Relaxed point defects in GeSn2O6 (P21/c)

Each is one defect in a periodic cell, named by the atoms that it adds and removes. Nearby atoms may have rearranged, and its site needn't be the most stable one. Unless it was free, the lattice is the bulk crystal's, which may come from another functional.

Ge in place of one O atom (Ge11O59Sn20, charge +1, atomic moments summing to 0.8 μB), loosely relaxed in r2SCAN:
90
Lattice="-8.0212 0 5.5055 -7.4219 -4.666 -5.5914 -0.2997 -9.3319 5.5484" pbc="T T T"
O -6.825 -5.691 -4.101
O -9.231 -6.186 -2.96
Ge -7.554 -7.003 -2.85
Sn -10.178 -4.773 -1.85
O -8.307 -8.333 -1.609
O -8.46 -3.754 -1.355
O -6.991 -5.983 -1.284
Sn -5.191 -6.916 -0.962
Sn -5.086 -2.389 -1.009
O -11.026 -7.901 -0.815
O -3.223 -3.25 -0.765
O -9.361 -10.152 -0.168
O -1.668 -0.869 -0.203
Ge -7.68 -9.315 -0.11
O -9.402 -5.586 -0.125
O -6.028 -8.447 0.062
Ge -7.732 -4.773 0.076
O -6.077 -3.9 0.113
O -12.095 -6.132 0.657
O -4.422 -6.096 0.733
O -4.373 -1.473 0.685
O -8.418 -12.705 0.92
Sn -10.23 -11.703 0.863
Sn -10.252 -7.097 0.878
Sn -2.519 -2.367 0.895
O -8.447 -8.064 1.212
O -8.461 -3.354 1.214
O -6.945 -10.34 1.342
O -7.105 -5.717 1.57
Sn -13.026 -4.714 1.737
Sn -13.073 -9.385 1.801
Sn -5.241 -9.268 1.765
Sn -5.312 -4.672 1.845
O -11.16 -3.829 1.943
O -11.107 -13.16 1.989
Ge -7.031 -12.089 1.998
O -11.262 -8.408 1.981
O -3.422 -8.409 1.984
O -3.442 -3.8 2.004
O -9.715 -10.747 2.62
O -9.547 -6.255 2.622
O -1.802 -6.176 2.665
Ge -7.86 -2.342 2.719
O -13.902 -7.796 2.811
Ge -7.854 -7.046 2.768
O -6.181 -7.863 2.911
O -6.174 -3.153 2.857
O -4.525 -10.205 3.424
O -12.254 -5.536 3.446
O -12.305 -10.141 3.509
O -4.524 -5.557 3.495
O -4.571 -0.939 3.487
Sn -10.373 -4.666 3.608
Ge -8.394 -11.384 3.706
Sn -2.696 -9.316 3.652
Sn -10.491 -9.179 3.657
Sn -2.677 -4.651 3.684
O -8.585 -3.708 3.925
O -8.626 -8.362 3.996
O -14.976 -10.686 4.215
O -7.259 -6.034 4.3
O -7.266 -1.438 4.285
Sn -13.164 -11.65 4.519
O -7.132 -10.49 4.619
Sn -5.441 -6.953 4.622
Sn -5.466 -2.367 4.612
O -11.342 -12.587 4.731
O -3.599 -7.891 4.787
O -11.36 -7.841 4.807
O -9.54 -10.383 5.166
O -14.038 -13.255 5.423
O -9.679 -5.485 5.358
Ge -7.997 -0.102 5.362
Ge -8.007 -4.676 5.493
Ge -7.98 -9.191 5.648
O -6.321 -3.894 5.637
O -6.321 -8.377 5.752
O -12.37 -10.775 6.198
O -4.644 -6.101 6.293
Sn -10.571 -11.735 6.414
Sn -10.586 -6.917 6.443
O -8.824 -7.965 6.721
O -8.75 -3.341 6.718
O -7.429 -5.673 7.052
O -7.43 -10.235 7.18
Sn -5.563 -9.37 7.36
O -9.841 -10.845 8.092
Ge -8.145 -7.013 8.28
O -6.437 -7.785 8.368
O -8.884 -8.415 9.382

Sn in place of one O atom (Ge10O59Sn21, charge +2), loosely relaxed in r2SCAN:
90
Lattice="-8.0212 0 5.5055 -7.4219 -4.666 -5.5914 -0.2997 -9.3319 5.5484" pbc="T T T"
O -6.85 -5.605 -3.988
O -9.223 -6.17 -2.958
Ge -7.561 -7.05 -2.886
O -5.867 -3.095 -2.702
Sn -10.134 -4.626 -1.948
O -8.401 -3.525 -1.834
O -8.307 -8.36 -1.652
O -6.929 -6.164 -1.296
O -6.96 -10.673 -1.246
Sn -5.09 -7.044 -1.004
Sn -4.996 -2.249 -1.036
O -11.1 -7.97 -0.776
O -3.201 -3.159 -0.809
O -9.563 -5.721 -0.287
O -9.399 -10.114 -0.188
Ge -7.717 -9.323 -0.082
O -1.659 -0.757 -0.133
Ge -7.73 -13.931 0.004
O -6.039 -8.494 0.069
Ge -7.806 -5.418 0.083
Sn -7.833 -2.942 0.105
O -5.844 -3.584 0.186
O -12.167 -6.162 0.727
O -4.422 -6.082 0.681
O -4.317 -1.334 0.659
Sn -10.293 -11.634 0.859
Sn -10.356 -7.125 0.91
Sn -2.525 -2.303 0.901
O -8.463 -12.565 1.08
O -8.446 -7.923 1.12
O -7.103 -10.258 1.513
O -6.997 -5.831 1.682
Sn -13.073 -9.386 1.792
Sn -5.309 -9.279 1.798
Sn -13.057 -4.695 1.797
Sn -5.284 -4.631 1.825
O -11.208 -13.065 1.965
O -11.233 -8.488 2.021
O -3.454 -8.416 1.982
O -11.181 -3.809 1.97
O -3.451 -3.738 2.008
O -9.513 -10.731 2.513
Ge -7.847 -11.614 2.582
O -9.528 -6.178 2.564
O -1.839 -6.176 2.655
O -13.886 -7.819 2.769
Ge -7.882 -7.069 2.811
O -6.263 -3.109 2.878
O -6.216 -7.909 2.967
Ge -7.911 -2.196 3.014
O -4.497 -10.146 3.436
O -12.29 -10.226 3.478
O -12.281 -5.521 3.477
O -4.555 -5.541 3.468
O -4.556 -0.893 3.486
Sn -10.416 -4.675 3.636
Sn -10.444 -9.357 3.655
Sn -2.683 -9.204 3.695
Sn -2.696 -4.632 3.666
O -8.609 -3.69 3.901
O -8.638 -8.357 3.95
O -7.307 -6.051 4.348
O -7.302 -10.77 4.401
O -7.236 -1.296 4.414
Sn -13.194 -11.674 4.55
Sn -5.475 -6.942 4.604
Sn -5.443 -2.33 4.617
O -11.285 -7.87 4.741
O -11.338 -12.548 4.762
O -3.628 -7.821 4.78
O -9.688 -10.092 5.391
O -9.698 -5.462 5.368
Ge -8.012 -4.684 5.516
O -14.056 -13.167 5.625
Ge -8.061 -9.153 5.559
O -6.348 -3.877 5.625
O -6.358 -8.49 5.661
O -12.461 -10.755 6.226
O -4.719 -6.102 6.274
Sn -10.593 -6.955 6.424
Sn -10.675 -11.609 6.496
O -8.792 -7.934 6.743
O -8.759 -3.305 6.667
O -7.453 -10.353 7.058
O -7.45 -5.647 7.089
Sn -5.609 -9.349 7.365
O -9.86 -10.802 8.222
Ge -8.17 -6.968 8.308
O -6.501 -7.824 8.407
O -8.885 -8.326 9.482

Sn in place of one O atom (Ge10O59Sn21, charge +4), loosely relaxed in r2SCAN:
90
Lattice="-8.0212 0 5.5055 -7.4219 -4.666 -5.5914 -0.2997 -9.3319 5.5484" pbc="T T T"
Ge -7.459 -4.678 -5.421
O -6.795 -5.712 -4.025
Ge -7.571 -7.091 -2.881
O -9.235 -6.211 -2.95
O -5.916 -3.234 -2.683
Sn -10.144 -4.669 -1.901
O -8.308 -8.378 -1.623
O -8.313 -3.716 -1.618
O -6.896 -6.158 -1.336
Sn -5.111 -7.144 -1.024
Sn -5.176 -2.401 -0.983
O -11.077 -7.88 -0.824
O -3.376 -3.324 -0.71
Ge -7.616 -4.888 -0.342
O -9.388 -10.15 -0.198
O -9.357 -5.473 -0.175
O -1.692 -0.843 -0.091
Ge -7.733 -9.319 -0.043
O -6.053 -8.55 0.073
O -6.156 -3.825 0.118
O -4.405 -6.171 0.62
O -12.107 -6.084 0.593
O -4.356 -1.445 0.619
Sn -10.283 -7.028 0.837
Sn -10.275 -11.617 0.873
Sn -2.537 -2.396 0.903
O -8.457 -7.95 1.139
O -8.51 -12.662 1.185
O -7.134 -10.344 1.486
O -7.234 -5.464 1.535
Sn -12.992 -9.317 1.697
Sn -12.999 -4.699 1.746
Sn -5.365 -9.361 1.814
Sn -5.217 -4.766 1.753
O -11.167 -13.026 2.016
O -11.173 -8.441 1.993
O -3.447 -3.808 1.987
O -3.564 -8.414 2.126
O -11.158 -3.765 2.059
Sn -7.992 -3.388 2.185
O -9.521 -10.859 2.603
O -9.565 -6.178 2.576
O -1.821 -6.156 2.628
Ge -7.852 -11.685 2.688
Ge -7.927 -7.045 2.74
O -13.922 -7.908 2.775
O -6.228 -7.781 2.814
O -6.109 -3.278 2.84
O -12.291 -10.315 3.367
O -4.616 -10.306 3.449
O -12.305 -5.657 3.399
O -4.474 -5.626 3.421
O -4.57 -0.886 3.393
Sn -10.449 -9.4 3.642
Sn -2.701 -4.616 3.682
Sn -2.913 -9.34 3.834
Sn -10.523 -4.801 3.753
O -8.657 -8.357 3.936
O -8.747 -3.779 4.024
O -14.962 -10.685 4.223
O -7.237 -10.709 4.232
O -7.292 -5.992 4.233
O -7.281 -1.146 4.252
Sn -5.495 -6.919 4.546
Sn -5.516 -2.286 4.523
Sn -13.189 -11.69 4.563
O -11.35 -12.593 4.801
O -11.32 -8.008 4.798
O -3.715 -7.909 4.899
Ge -7.95 -9.375 5.318
O -9.629 -10.204 5.365
O -9.683 -5.654 5.418
Ge -8.04 -4.714 5.498
O -6.36 -8.463 5.58
O -6.385 -3.819 5.585
O -14.113 -13.128 5.656
O -12.4 -10.744 6.199
O -4.698 -6.08 6.212
Sn -10.601 -11.641 6.467
Sn -10.602 -7.117 6.484
O -8.784 -3.393 6.706
O -8.755 -8.159 6.918
O -7.332 -10.326 6.959
O -7.352 -5.696 6.989
Sn -5.457 -9.293 7.214
O -9.79 -10.555 8.142
Ge -8.14 -6.76 8.248
Ge -8.234 -9.548 8.325
O -6.691 -8.054 8.44
O -9.002 -8.369 9.516

Sn in place of one O atom (Ge10O59Sn21, charge +6), loosely relaxed in r2SCAN:
90
Lattice="-8.0212 0 5.5055 -7.4219 -4.666 -5.5914 -0.2997 -9.3319 5.5484" pbc="T T T"
Ge -7.44 -4.679 -5.423
O -6.781 -5.716 -4.033
O -9.213 -6.107 -2.927
Ge -7.581 -7.037 -2.826
O -5.905 -3.216 -2.695
Sn -10.162 -4.612 -1.876
O -8.348 -8.32 -1.577
O -8.317 -3.651 -1.641
O -6.839 -6.101 -1.366
Sn -5.095 -7.187 -1.054
Sn -5.195 -2.314 -1.003
O -11.108 -7.915 -0.768
O -3.488 -3.372 -0.559
Ge -7.571 -4.813 -0.419
O -9.382 -10.173 -0.227
Ge -7.731 -9.354 -0.094
O -9.309 -5.39 -0.141
O -1.663 -0.847 -0.135
O -6.109 -8.489 0.097
O -6.172 -3.726 0.072
O -4.315 -6.127 0.51
O -12.078 -6.025 0.548
O -4.335 -1.305 0.544
Sn -10.283 -6.971 0.835
Sn -10.278 -11.615 0.854
Sn -2.576 -2.262 0.952
O -8.513 -12.663 1.156
O -8.53 -7.999 1.181
O -0.848 -3.347 1.317
O -7.078 -5.526 1.359
O -7.146 -10.341 1.455
Sn -5.057 -4.639 1.56
Sn -12.97 -9.286 1.66
Sn -12.995 -4.681 1.73
Sn -5.387 -9.367 1.793
O -11.187 -12.956 2.045
O -3.584 -8.428 2.121
O -11.181 -8.344 2.061
O -11.071 -3.762 2.085
O -3.424 -3.658 2.076
O -9.508 -10.826 2.562
O -1.821 -6.161 2.608
O -9.376 -5.992 2.578
Ge -7.85 -11.668 2.653
O -13.962 -7.935 2.774
Ge -7.982 -7.317 2.783
O -6.102 -3.302 2.792
O -6.259 -7.866 2.856
Sn -7.724 -4.405 2.859
O -4.528 -10.398 3.336
O -12.312 -10.338 3.304
O -12.266 -5.724 3.317
O -4.498 -5.61 3.288
O -4.553 -0.886 3.348
Sn -10.498 -9.472 3.655
Sn -2.721 -4.627 3.697
Sn -2.902 -9.348 3.806
Sn -10.619 -4.777 3.858
O -8.751 -8.367 4.025
O -7.297 -5.954 4.12
O -14.989 -10.695 4.202
O -7.223 -10.616 4.176
O -8.881 -3.661 4.212
O -7.249 -1.176 4.276
Sn -13.217 -11.705 4.505
Sn -5.45 -6.894 4.49
Sn -5.492 -2.282 4.495
O -11.364 -12.564 4.847
O -11.345 -8.091 4.833
O -3.707 -7.913 4.875
O -9.615 -10.3 5.364
Ge -7.955 -9.381 5.377
O -9.666 -5.681 5.432
O -14.113 -13.121 5.645
O -6.391 -8.37 5.569
O -6.473 -3.815 5.569
Ge -8.165 -4.637 5.764
O -12.483 -10.689 6.112
O -4.663 -5.996 6.122
Sn -10.746 -11.536 6.511
Sn -10.589 -7.168 6.48
O -7.283 -10.312 6.926
O -8.779 -8.212 6.89
O -7.358 -5.715 7.014
Sn -5.471 -9.214 7.198
O -9.791 -10.688 8.114
Ge -8.161 -6.841 8.248
Ge -8.236 -9.745 8.321
O -6.67 -8.026 8.433
O -8.976 -8.453 9.429

Sn in place of one O atom (Ge10O59Sn21, charge +5, atomic moments summing to 0.8 μB), loosely relaxed in r2SCAN:
90
Lattice="-8.0212 0 5.5055 -7.4219 -4.666 -5.5914 -0.2997 -9.3319 5.5484" pbc="T T T"
Ge -7.466 -4.699 -5.422
O -6.787 -5.726 -4.034
O -9.233 -6.199 -2.952
Ge -7.574 -7.085 -2.874
O -5.915 -3.238 -2.694
Sn -10.137 -4.65 -1.898
O -8.314 -8.37 -1.617
O -8.31 -3.694 -1.607
O -6.895 -6.145 -1.325
Sn -5.113 -7.147 -1.034
Sn -5.171 -2.411 -0.991
O -11.066 -7.868 -0.817
O -3.381 -3.343 -0.705
Ge -7.615 -4.87 -0.336
O -9.39 -10.143 -0.196
O -9.359 -5.433 -0.156
O -1.679 -0.89 -0.11
Ge -7.739 -9.309 -0.043
O -6.062 -8.543 0.071
O -6.171 -3.79 0.139
O -4.424 -6.192 0.63
O -12.083 -6.064 0.607
O -4.335 -1.439 0.592
Sn -10.264 -7.017 0.84
Sn -10.27 -11.623 0.859
Sn -2.537 -2.414 0.913
O -8.44 -7.921 1.149
O -8.512 -12.676 1.179
O -7.15 -10.335 1.484
O -7.289 -5.357 1.569
Sn -12.982 -9.304 1.689
Sn -12.998 -4.691 1.741
Sn -5.396 -9.34 1.826
Sn -5.218 -4.772 1.755
O -11.169 -13.007 2.024
O -11.168 -8.433 1.989
O -11.096 -3.752 2.041
O -3.45 -3.818 1.989
O -3.522 -8.492 2.1
Sn -7.919 -3.264 2.325
O -9.523 -10.862 2.595
O -9.579 -6.192 2.602
O -1.832 -6.166 2.623
Ge -7.855 -11.684 2.676
O -13.929 -7.911 2.777
O -6.229 -7.752 2.815
Ge -7.947 -7.045 2.775
O -6.033 -3.258 2.867
O -4.584 -10.358 3.401
O -12.301 -10.317 3.357
O -12.311 -5.639 3.396
O -4.472 -5.64 3.417
O -4.562 -0.867 3.395
Sn -10.454 -9.405 3.628
Sn -2.706 -4.615 3.687
Sn -2.907 -9.379 3.841
Sn -10.525 -4.812 3.76
O -8.662 -8.369 3.949
O -8.764 -3.764 4.052
O -14.984 -10.7 4.208
O -7.22 -10.701 4.211
O -7.294 -5.982 4.24
O -7.278 -1.176 4.22
Sn -13.22 -11.702 4.525
Sn -5.497 -6.916 4.561
Sn -5.487 -2.262 4.554
O -11.368 -12.573 4.804
O -11.32 -8.013 4.795
O -3.727 -7.941 4.898
Ge -7.947 -9.398 5.311
O -9.631 -10.238 5.358
O -9.679 -5.659 5.424
Ge -8.039 -4.716 5.521
O -14.117 -13.154 5.63
O -6.368 -8.474 5.587
O -6.388 -3.805 5.586
O -12.496 -10.726 6.169
O -4.687 -6.073 6.205
Sn -10.722 -11.555 6.456
Sn -10.612 -7.125 6.483
O -8.788 -3.409 6.723
O -8.759 -8.184 6.921
O -7.331 -10.374 6.953
O -7.335 -5.707 6.978
Sn -5.431 -9.304 7.196
O -9.708 -10.68 8.107
Ge -8.15 -6.742 8.222
Ge -8.191 -9.514 8.312
O -6.719 -8.085 8.419
O -9.03 -8.413 9.516
